Relaxed crystal structures

Dy2Ir2Be (C2/c), relaxed in r2SCAN:
{"group": "C2/c", "cell": {"a": 10.045, "b": 5.367, "c": 7.127, "beta": 102.76}, "sites": [["Dy", "8f", 0.1463, 0.1367, 0.1474], ["Ir", "8f", 0.1281, 0.3655, 0.5119], ["Be", "4e", 0, 0.5924, 0.25]]}

La2Ir2Be (C2/c), relaxed in r2SCAN:
{"group": "C2/c", "cell": {"a": 10.236, "b": 5.632, "c": 7.45, "beta": 103.34}, "sites": [["La", "8f", 0.1479, 0.1373, 0.1493], ["Ir", "8f", 0.1247, 0.3707, 0.5136], ["Be", "4e", 0, 0.5844, 0.25]]}

Ba2Ir2Sn (C2/c), relaxed in r2SCAN:
{"group": "C2/c", "cell": {"a": 10.336, "b": 6.524, "c": 8.2, "beta": 101.9}, "sites": [["Ba", "8f", 0.144, 0.1331, 0.1384], ["Ir", "8f", 0.1463, 0.3461, 0.5071], ["Sn", "4e", 0, 0.583, 0.25]]}

Tb2Ir2Ge (C2/c), relaxed in r2SCAN:
{"group": "C2/c", "cell": {"a": 9.822, "b": 5.45, "c": 7.706, "beta": 103.08}, "sites": [["Tb", "8f", 0.1477, 0.1451, 0.1494], ["Ir", "8f", 0.1339, 0.3666, 0.4997], ["Ge", "4e", 0, 0.6392, 0.25]]}

Th2Ir2Si (C2/c), relaxed in r2SCAN:
{"group": "C2/c", "cell": {"a": 10.006, "b": 5.564, "c": 7.811, "beta": 104.93}, "sites": [["Th", "8f", 0.1474, 0.1329, 0.1531], ["Ir", "8f", 0.1289, 0.3767, 0.5031], ["Si", "4e", 0, 0.6418, 0.25]]}
